Relaxed point defects in Sm3NS3 (Pnma)

Each is one defect in a periodic cell, named by the atoms that it adds and removes. Nearby atoms may have rearranged, and its site needn't be the most stable one. Unless it was free, the lattice is the bulk crystal's, which may come from another functional.

One interstitial Cd atom (CdN12S36Sm36, charge +2), loosely relaxed in r2SCAN:
85
Lattice="0 -11.8281 0 -12.1643 0 0 0 0 -13.0389" pbc="T T T"
S -1.607 -10.817 -12.955
S -1.626 -6.9 -12.952
S -1.608 -2.98 -12.954
Cd -8.971 -0.978 -12.189
S -4.839 -10.708 -11.688
S -4.837 -3.087 -11.688
S -4.979 -6.901 -11.646
Sm -6.925 -8.847 -11.321
Sm -2.6 -8.845 -11.256
Sm -6.925 -4.952 -11.322
Sm -2.6 -4.956 -11.256
Sm -2.495 -0.983 -11.287
Sm -11.623 -10.771 -11.113
Sm -11.588 -6.899 -11.145
Sm -11.618 -3.029 -11.116
Sm -6.302 -0.985 -11.108
S -8.698 -10.938 -10.566
S -8.695 -2.854 -10.57
S -8.808 -6.899 -10.508
N -0.459 -8.846 -10.397
N -0.459 -4.953 -10.398
N -0.411 -0.987 -10.424
N -6.566 -8.884 -9.12
N -6.568 -4.913 -9.121
S -2.704 -10.85 -9.021
S -2.744 -6.903 -9.016
S -2.699 -2.95 -9.021
N -6.406 -0.985 -8.964
Sm -5.513 -6.897 -8.405
Sm -5.458 -10.767 -8.271
Sm -8.699 -4.965 -8.251
Sm -5.456 -3.03 -8.272
Sm -8.615 -0.983 -8.264
Sm -0.882 -8.863 -8.202
Sm -8.695 -8.833 -8.249
Sm -0.881 -4.946 -8.202
Sm -0.839 -0.982 -8.234
S -11.024 -10.825 -7.941
S -11.051 -6.905 -7.854
S -11.028 -2.974 -7.943
S -7.73 -10.819 -6.583
S -7.706 -6.899 -6.59
S -7.731 -2.977 -6.585
S -4.469 -8.853 -6.369
S -4.468 -4.946 -6.37
S -4.42 -0.986 -6.361
S -1.12 -8.867 -5.18
S -1.12 -4.926 -5.18
S -1.104 -0.986 -5.174
Sm -11.299 -10.822 -4.918
Sm -11.298 -2.975 -4.917
Sm -11.329 -6.896 -4.822
Sm -3.483 -10.832 -4.692
Sm -3.467 -6.898 -4.689
Sm -3.486 -2.969 -4.693
Sm -6.643 -0.986 -4.663
Sm -6.666 -8.861 -4.555
Sm -6.667 -4.939 -4.556
S -9.453 -8.86 -4.019
S -9.452 -4.937 -4.018
S -9.425 -0.985 -4.008
N -5.657 -10.858 -3.847
N -5.618 -6.899 -3.849
N -5.657 -2.94 -3.848
N -11.756 -10.829 -2.736
N -11.757 -2.969 -2.736
N -11.709 -6.899 -2.624
S -3.373 -8.884 -2.502
S -3.372 -4.915 -2.501
S -3.453 -0.986 -2.504
Sm -0.722 -0.986 -2.172
Sm -9.648 -10.803 -1.916
Sm -0.596 -8.866 -1.919
Sm -0.595 -4.934 -1.918
Sm -9.648 -2.999 -1.915
Sm -9.571 -6.901 -1.78
Sm -5.247 -10.803 -1.672
Sm -5.229 -6.899 -1.662
Sm -5.246 -2.996 -1.673
S -7.204 -8.865 -1.339
S -7.204 -4.933 -1.341
S -7.269 -0.986 -1.077
S -10.966 -0.988 -0.318
S -10.539 -8.906 -0.107
S -10.539 -4.897 -0.109

One interstitial Cd atom (CdN12S36Sm36), loosely relaxed in r2SCAN:
85
Lattice="0 -11.8281 0 -12.1643 0 0 0 0 -13.0389" pbc="T T T"
S -1.605 -10.843 -12.942
S -1.605 -6.897 -12.942
S -1.592 -2.957 -12.927
Cd -8.66 -2.961 -12.642
S -4.982 -10.824 -11.696
S -4.98 -6.916 -11.694
S -4.933 -2.957 -11.676
Sm -6.98 -8.868 -11.339
Sm -2.603 -8.871 -11.274
Sm -2.626 -4.933 -11.28
Sm -2.627 -0.984 -11.281
Sm -6.862 -4.961 -11.242
Sm -6.866 -0.957 -11.244
Sm -11.596 -10.845 -11.123
Sm -11.597 -6.896 -11.123
Sm -11.672 -2.955 -11.049
S -8.813 -10.863 -10.493
S -8.816 -6.875 -10.494
N -0.463 -8.871 -10.409
N -0.501 -4.945 -10.393
N -0.503 -0.969 -10.394
S -8.907 -2.957 -10.151
N -6.557 -8.872 -9.15
S -2.756 -10.819 -9.068
S -2.756 -6.922 -9.067
N -6.538 -4.936 -9.078
S -2.745 -2.96 -9.06
N -6.54 -0.977 -9.079
Sm -5.504 -10.816 -8.379
Sm -5.503 -6.923 -8.382
Sm -8.7 -8.868 -8.302
Sm -5.508 -2.954 -8.344
Sm -0.889 -8.87 -8.22
Sm -8.691 -4.961 -8.184
Sm -0.947 -4.957 -8.206
Sm -8.693 -0.953 -8.184
Sm -0.951 -0.964 -8.206
S -11.085 -10.845 -7.873
S -11.083 -6.9 -7.871
S -11.191 -2.959 -7.852
S -7.686 -10.792 -6.587
S -7.682 -6.948 -6.586
S -7.687 -2.958 -6.571
S -4.419 -8.87 -6.426
S -4.44 -4.926 -6.395
S -4.437 -0.989 -6.395
S -1.118 -8.868 -5.178
S -1.157 -4.97 -5.166
S -1.157 -0.941 -5.168
Sm -11.458 -2.955 -4.956
Sm -11.329 -10.82 -4.842
Sm -11.327 -6.915 -4.841
Sm -3.44 -10.836 -4.721
Sm -3.442 -6.904 -4.719
Sm -6.625 -8.873 -4.606
Sm -6.641 -4.97 -4.578
Sm -3.515 -2.96 -4.637
Sm -6.643 -0.944 -4.583
S -9.49 -4.925 -4.227
S -9.489 -0.985 -4.224
S -9.438 -8.869 -4.01
N -5.557 -10.807 -3.906
N -5.559 -6.936 -3.904
N -5.662 -2.955 -3.871
N -11.779 -2.955 -2.731
N -11.703 -10.854 -2.642
N -11.7 -6.887 -2.639
S -3.31 -8.87 -2.503
S -3.391 -4.888 -2.454
S -3.393 -1.029 -2.454
Sm -9.556 -2.959 -2.25
Sm -0.551 -8.871 -1.899
Sm -0.592 -4.918 -1.928
Sm -0.593 -0.996 -1.927
Sm -9.552 -10.843 -1.816
Sm -9.551 -6.901 -1.815
Sm -5.203 -10.825 -1.71
Sm -5.204 -6.914 -1.708
Sm -5.422 -2.959 -1.659
S -7.235 -5.079 -1.611
S -7.235 -0.837 -1.611
S -7.181 -8.871 -1.361
S -10.508 -8.871 -0.099
S -10.53 -4.884 -0.14
S -10.529 -1.031 -0.14

One interstitial Cd atom (CdN12S36Sm36, charge +1, atomic moments summing to 0.6 μB), loosely relaxed in r2SCAN:
85
Lattice="0 -11.8281 0 -12.1643 0 0 0 0 -13.0389" pbc="T T T"
S -1.594 -10.847 -12.945
S -1.595 -6.895 -12.944
S -1.611 -2.957 -12.939
Cd -8.751 -2.958 -12.651
S -4.968 -10.814 -11.695
S -4.969 -6.927 -11.694
S -4.981 -2.956 -11.676
Sm -6.984 -8.871 -11.328
Sm -2.599 -8.872 -11.274
Sm -2.628 -4.935 -11.283
Sm -2.627 -0.98 -11.284
Sm -6.845 -4.989 -11.226
Sm -6.846 -0.924 -11.227
Sm -11.593 -10.838 -11.119
Sm -11.593 -6.903 -11.119
Sm -11.695 -2.956 -11.041
S -8.819 -10.866 -10.495
S -8.818 -6.872 -10.495
N -0.457 -8.871 -10.407
N -0.505 -4.952 -10.402
N -0.506 -0.962 -10.402
S -8.876 -2.955 -10.207
S -2.753 -10.822 -9.065
N -6.56 -8.87 -9.142
S -2.753 -6.922 -9.065
N -6.538 -4.944 -9.07
S -2.748 -2.959 -9.065
N -6.538 -0.967 -9.071
Sm -5.503 -10.808 -8.365
Sm -5.502 -6.93 -8.366
Sm -5.501 -2.954 -8.354
Sm -8.706 -8.869 -8.293
Sm -0.891 -8.873 -8.219
Sm -8.693 -4.98 -8.183
Sm -0.943 -4.955 -8.215
Sm -0.946 -0.964 -8.215
Sm -8.694 -0.931 -8.184
S -11.087 -10.844 -7.869
S -11.086 -6.903 -7.868
S -11.158 -2.959 -7.891
S -7.693 -10.792 -6.58
S -7.692 -6.947 -6.579
S -7.691 -2.956 -6.593
S -4.437 -8.871 -6.402
S -4.442 -4.928 -6.397
S -4.441 -0.986 -6.398
S -1.12 -8.87 -5.158
S -1.157 -4.965 -5.182
S -1.157 -0.945 -5.183
Sm -11.462 -2.954 -5
Sm -11.33 -10.827 -4.842
Sm -11.331 -6.912 -4.843
Sm -3.458 -10.84 -4.708
Sm -3.458 -6.903 -4.708
Sm -3.494 -2.957 -4.68
Sm -6.646 -8.872 -4.585
Sm -6.635 -4.952 -4.591
Sm -6.635 -0.962 -4.593
S -9.478 -4.927 -4.23
S -9.476 -0.984 -4.227
S -9.451 -8.87 -4.001
N -5.592 -10.826 -3.881
N -5.592 -6.916 -3.881
N -5.637 -2.956 -3.877
N -11.785 -2.957 -2.768
N -11.693 -10.862 -2.634
N -11.693 -6.879 -2.634
S -3.329 -8.871 -2.493
S -3.371 -4.913 -2.483
S -3.372 -1.002 -2.482
Sm -9.596 -2.959 -2.302
Sm -0.552 -8.871 -1.895
Sm -0.598 -4.919 -1.942
Sm -0.598 -0.996 -1.943
Sm -9.547 -10.842 -1.822
Sm -9.548 -6.901 -1.821
Sm -5.211 -10.833 -1.692
Sm -5.211 -6.909 -1.691
Sm -5.289 -2.957 -1.686
S -7.227 -4.985 -1.486
S -7.226 -0.93 -1.484
S -7.183 -8.871 -1.361
S -10.524 -4.854 -0.156
S -10.524 -1.061 -0.156
S -10.499 -8.871 -0.107

One interstitial Cd atom (CdN12S36Sm36, charge +2), loosely relaxed in HSE06:
85
Lattice="0 -11.8281 0 -12.1643 0 0 0 0 -13.0389" pbc="T T T"
S -1.586 -10.811 -12.93
S -1.611 -6.899 -12.929
S -1.586 -2.987 -12.929
Cd -8.947 -0.979 -12.2
S -4.828 -10.706 -11.677
S -4.824 -3.089 -11.675
S -4.97 -6.899 -11.631
Sm -6.885 -8.845 -11.295
Sm -6.884 -4.952 -11.295
Sm -2.451 -0.984 -11.275
Sm -2.569 -8.848 -11.239
Sm -2.569 -4.954 -11.238
Sm -11.617 -10.763 -11.108
Sm -11.585 -6.9 -11.138
Sm -11.613 -3.037 -11.11
Sm -6.301 -0.985 -11.115
S -8.683 -10.936 -10.578
S -8.68 -2.856 -10.582
S -8.787 -6.897 -10.509
N -0.447 -8.845 -10.399
N -0.446 -4.955 -10.399
N -0.389 -0.988 -10.429
N -6.55 -8.884 -9.114
N -6.55 -4.914 -9.113
S -2.674 -10.85 -9.014
S -2.725 -6.902 -9.008
S -2.67 -2.951 -9.013
N -6.376 -0.986 -8.988
Sm -5.504 -6.897 -8.408
Sm -5.446 -10.767 -8.274
Sm -8.657 -8.826 -8.258
Sm -8.658 -4.968 -8.258
Sm -5.445 -3.03 -8.273
Sm -8.562 -0.982 -8.291
Sm -0.797 -0.984 -8.259
Sm -0.845 -8.858 -8.224
Sm -0.844 -4.949 -8.224
S -11.017 -2.981 -7.951
S -11.015 -10.82 -7.949
S -11.042 -6.903 -7.865
S -7.707 -10.821 -6.608
S -7.684 -6.897 -6.605
S -7.707 -2.974 -6.608
S -4.493 -8.861 -6.349
S -4.492 -4.941 -6.35
S -4.443 -0.987 -6.337
S -1.133 -8.862 -5.173
S -1.132 -4.933 -5.174
S -1.114 -0.985 -5.155
Sm -11.35 -10.817 -4.896
Sm -11.348 -2.979 -4.895
Sm -11.363 -6.897 -4.809
Sm -3.524 -10.835 -4.672
Sm -3.515 -6.901 -4.678
Sm -3.526 -2.968 -4.673
Sm -6.656 -0.985 -4.663
Sm -6.675 -8.866 -4.551
Sm -6.675 -4.935 -4.55
S -9.474 -8.867 -4.027
S -9.473 -4.931 -4.027
S -9.455 -0.984 -4.023
N -5.642 -6.899 -3.852
N -5.676 -10.862 -3.843
N -5.676 -2.935 -3.844
N -11.777 -10.826 -2.731
N -11.777 -2.97 -2.73
N -11.733 -6.899 -2.632
S -3.396 -8.883 -2.495
S -3.394 -4.918 -2.496
S -3.456 -0.987 -2.495
Sm -0.723 -0.985 -2.167
Sm -9.689 -10.804 -1.93
Sm -0.609 -8.863 -1.923
Sm -0.608 -4.936 -1.923
Sm -9.688 -2.995 -1.929
Sm -9.618 -6.901 -1.799
Sm -5.276 -10.804 -1.689
Sm -5.268 -6.899 -1.684
Sm -5.276 -2.997 -1.69
S -7.209 -8.864 -1.352
S -7.209 -4.936 -1.353
S -7.262 -0.986 -1.089
S -10.946 -0.987 -0.318
S -10.564 -8.902 -0.132
S -10.563 -4.899 -0.134

One interstitial Cd atom (CdN12S36Sm36, charge +1, atomic moments summing to 0.6 μB), relaxed in HSE06:
85
Lattice="0 -11.8281 0 -12.1643 0 0 0 0 -13.0389" pbc="T T T"
S -1.576 -10.847 -12.927
S -1.577 -6.895 -12.926
S -1.603 -2.957 -12.917
Cd -8.749 -2.958 -12.655
S -4.961 -10.814 -11.68
S -4.961 -6.925 -11.679
S -4.981 -2.955 -11.659
Sm -6.942 -8.87 -11.302
Sm -2.56 -8.872 -11.26
Sm -2.59 -4.94 -11.265
Sm -2.59 -0.974 -11.265
Sm -6.809 -4.99 -11.202
Sm -6.811 -0.921 -11.202
Sm -11.588 -10.839 -11.114
Sm -11.587 -6.904 -11.115
Sm -11.695 -2.957 -11.037
S -8.794 -10.865 -10.499
S -8.793 -6.872 -10.5
N -0.44 -8.872 -10.41
N -0.49 -4.953 -10.402
N -0.49 -0.964 -10.402
S -8.858 -2.955 -10.22
S -2.733 -10.818 -9.054
N -6.543 -8.87 -9.135
S -2.733 -6.926 -9.054
N -6.515 -4.949 -9.066
S -2.728 -2.959 -9.058
N -6.515 -0.963 -9.067
Sm -5.491 -10.804 -8.364
Sm -5.49 -6.933 -8.363
Sm -5.497 -2.955 -8.351
Sm -8.666 -8.868 -8.302
Sm -0.846 -8.873 -8.241
Sm -8.649 -4.979 -8.201
Sm -0.907 -4.957 -8.235
Sm -0.909 -0.962 -8.235
Sm -8.649 -0.93 -8.202
S -11.075 -10.849 -7.88
S -11.074 -6.899 -7.88
S -11.154 -2.959 -7.897
S -7.673 -10.793 -6.597
S -7.673 -6.944 -6.597
S -7.682 -2.955 -6.612
S -4.455 -8.872 -6.382
S -4.467 -4.93 -6.374
S -4.466 -0.987 -6.375
S -1.17 -4.973 -5.173
S -1.169 -0.938 -5.174
S -1.126 -8.869 -5.149
Sm -11.512 -2.955 -4.989
Sm -11.361 -10.826 -4.821
Sm -11.361 -6.911 -4.82
Sm -3.496 -10.841 -4.698
Sm -3.496 -6.904 -4.698
Sm -3.535 -2.958 -4.673
Sm -6.65 -8.872 -4.584
Sm -6.646 -4.951 -4.588
Sm -6.646 -0.965 -4.59
S -9.499 -4.921 -4.231
S -9.498 -0.99 -4.228
S -9.467 -8.869 -4.006
N -5.608 -10.828 -3.886
N -5.608 -6.914 -3.886
N -5.655 -2.956 -3.879
N -11.808 -2.956 -2.775
N -11.708 -10.862 -2.634
N -11.708 -6.877 -2.633
S -3.35 -8.872 -2.493
S -3.391 -4.91 -2.48
S -3.391 -1.007 -2.48
Sm -9.645 -2.958 -2.311
Sm -0.559 -8.871 -1.905
Sm -0.602 -4.918 -1.947
Sm -0.602 -0.996 -1.948
Sm -9.585 -10.842 -1.833
Sm -9.585 -6.902 -1.833
Sm -5.247 -10.835 -1.716
Sm -5.247 -6.908 -1.716
Sm -5.327 -2.957 -1.707
S -7.236 -4.983 -1.503
S -7.236 -0.932 -1.501
S -7.188 -8.872 -1.374
S -10.534 -4.851 -0.175
S -10.535 -1.064 -0.175
S -10.522 -8.871 -0.132

One interstitial Cd atom (CdN12S36Sm36), relaxed in HSE06:
85
Lattice="0 -11.8281 0 -12.1643 0 0 0 0 -13.0389" pbc="T T T"
S -1.585 -10.843 -12.921
S -1.586 -6.897 -12.922
S -1.58 -2.957 -12.906
Cd -8.65 -2.96 -12.642
S -4.974 -10.825 -11.683
S -4.973 -6.914 -11.681
S -4.928 -2.956 -11.658
Sm -6.939 -8.868 -11.311
Sm -2.563 -8.871 -11.259
Sm -2.589 -4.934 -11.265
Sm -2.589 -0.982 -11.266
Sm -6.826 -4.96 -11.217
Sm -6.828 -0.956 -11.218
Sm -11.588 -10.846 -11.119
Sm -11.589 -6.896 -11.119
Sm -11.669 -2.957 -11.042
S -8.79 -10.862 -10.497
S -8.792 -6.875 -10.498
N -0.445 -8.872 -10.413
N -0.485 -4.946 -10.396
N -0.486 -0.97 -10.396
S -8.89 -2.957 -10.15
S -2.734 -10.819 -9.058
N -6.539 -8.871 -9.142
S -2.735 -6.924 -9.057
N -6.517 -4.936 -9.072
S -2.726 -2.96 -9.052
N -6.518 -0.976 -9.073
Sm -5.493 -10.814 -8.38
Sm -5.493 -6.924 -8.382
Sm -8.661 -8.867 -8.311
Sm -5.501 -2.954 -8.341
Sm -0.844 -8.871 -8.244
Sm -8.649 -4.962 -8.198
Sm -0.907 -4.955 -8.229
Sm -0.91 -0.965 -8.229
Sm -8.651 -0.949 -8.2
S -11.074 -10.847 -7.884
S -11.073 -6.898 -7.882
S -11.186 -2.958 -7.853
S -7.668 -10.793 -6.606
S -7.665 -6.946 -6.605
S -7.676 -2.955 -6.592
S -4.437 -8.871 -6.409
S -4.464 -4.926 -6.371
S -4.461 -0.992 -6.37
S -1.121 -8.868 -5.171
S -1.169 -4.975 -5.157
S -1.168 -0.936 -5.16
Sm -11.502 -2.954 -4.942
Sm -11.361 -10.823 -4.817
Sm -11.36 -6.912 -4.817
Sm -3.479 -10.837 -4.714
Sm -3.48 -6.906 -4.712
Sm -6.631 -8.873 -4.607
Sm -6.654 -4.97 -4.577
Sm -3.563 -2.961 -4.619
Sm -6.655 -0.946 -4.58
S -9.512 -4.918 -4.228
S -9.511 -0.991 -4.226
S -9.456 -8.869 -4.015
N -5.574 -10.807 -3.915
N -5.576 -6.937 -3.914
N -5.687 -2.956 -3.869
N -11.803 -2.954 -2.736
N -11.716 -10.855 -2.639
N -11.714 -6.885 -2.637
S -3.327 -8.872 -2.506
S -3.411 -4.889 -2.452
S -3.413 -1.029 -2.452
Sm -9.606 -2.958 -2.26
Sm -0.555 -8.871 -1.906
Sm -0.597 -4.917 -1.933
Sm -0.599 -0.996 -1.932
Sm -9.588 -10.842 -1.827
Sm -9.588 -6.902 -1.825
Sm -5.239 -10.827 -1.739
Sm -5.24 -6.914 -1.737
Sm -5.462 -2.958 -1.677
S -7.25 -5.08 -1.639
S -7.251 -0.836 -1.638
S -7.184 -8.872 -1.37
S -10.543 -4.882 -0.161
S -10.543 -1.032 -0.161
S -10.527 -8.871 -0.122
